Relaxed structures: In0.4375Al0.5625P/In0.25Al0.75P on In0.25Ga0.75As(001)

Each layer is strained to the substrate's lattice, and an alloy is one quasirandom cell.

A superlattice of the two layers (Al31In17P48), relaxed in r2SCAN:
96
Lattice="8.1459 0 0 0 8.1459 0 0 0 32.5871" pbc="T T T"
Al 4.124 4.085 0.778
In 8.09 4.085 0.766
Al 4.127 8.131 0.789
In 8.094 8.135 0.768
P 2.141 4.163 2.073
P 2.133 8.057 2.101
P 5.995 4.069 2.229
P 6.011 0.004 2.255
In 2.089 2.052 3.504
Al 6.062 2.053 3.522
Al 2.085 6.094 3.455
Al 6.063 6.094 3.503
P 0.008 6.01 4.697
P 8.042 2.136 4.825
P 4.065 6.108 4.833
P 4.186 2.037 4.966
Al 4.097 4.108 6.171
Al 8.115 4.111 6.151
Al 4.1 8.11 6.172
In 8.111 8.109 6.163
P 2.041 4.076 7.388
P 2.143 0.001 7.477
P 6.096 4.189 7.498
P 5.993 8.037 7.588
In 2.096 2.06 8.943
In 6.057 2.059 8.942
In 2.094 6.09 8.942
Al 6.063 6.093 8.942
P 8.043 6.109 10.23
P 0.005 2.036 10.352
P 4.19 6.097 10.43
P 4.075 2.042 10.55
Al 4.102 4.105 11.773
In 8.111 4.112 11.781
Al 4.104 8.109 11.784
In 8.114 8.105 11.782
P 2.148 4.195 13.107
P 2.139 8.024 13.134
P 5.989 4.077 13.206
P 6.005 8.14 13.232
In 2.096 2.051 14.489
Al 6.056 2.052 14.49
Al 2.094 6.093 14.521
Al 6.059 6.092 14.499
P 8.131 6.008 15.714
P 8.038 2.136 15.781
P 4.098 6.108 15.885
P 4.192 2.035 15.954
Al 8.094 4.085 17.139
In 8.087 8.13 17.141
Al 4.121 4.083 17.196
Al 4.127 8.133 17.201
P 2.121 0.002 18.437
P 2.021 4.07 18.35
P 6.12 4.082 18.559
P 6.022 8.14 18.647
In 2.043 2.057 19.895
Al 6.099 2.052 19.912
In 2.045 6.089 19.89
Al 6.1 6.095 19.897
P 4.168 2.045 21.317
P 8.049 2.036 21.302
P 4.182 6.099 21.289
P 8.037 6.11 21.273
Al 4.115 4.088 22.566
Al 8.097 4.089 22.563
Al 4.118 8.129 22.572
Al 8.1 8.13 22.568
P 2.042 4.171 23.761
P 2.034 8.048 23.789
P 6.097 4.073 23.896
P 6.112 8.145 23.923
In 2.051 2.051 25.184
Al 6.099 2.053 25.192
Al 2.047 6.092 25.173
Al 6.1 6.093 25.189
P 8.136 6.009 26.449
P 8.037 2.135 26.537
P 4.085 6.108 26.504
P 4.185 2.036 26.591
Al 4.114 4.088 27.834
Al 4.119 8.13 27.837
Al 8.095 4.091 27.872
In 8.088 8.125 27.88
P 2.052 4.073 29.041
P 2.154 0.001 29.126
P 6.078 4.088 29.239
P 5.976 8.136 29.325
In 2.099 2.058 30.583
Al 6.049 2.053 30.585
In 2.103 6.089 30.581
Al 6.053 6.096 30.581
P 8.042 6.111 31.846
P 8.046 2.036 31.865
P 4.18 2.046 32.084
P 4.194 6.1 32.066
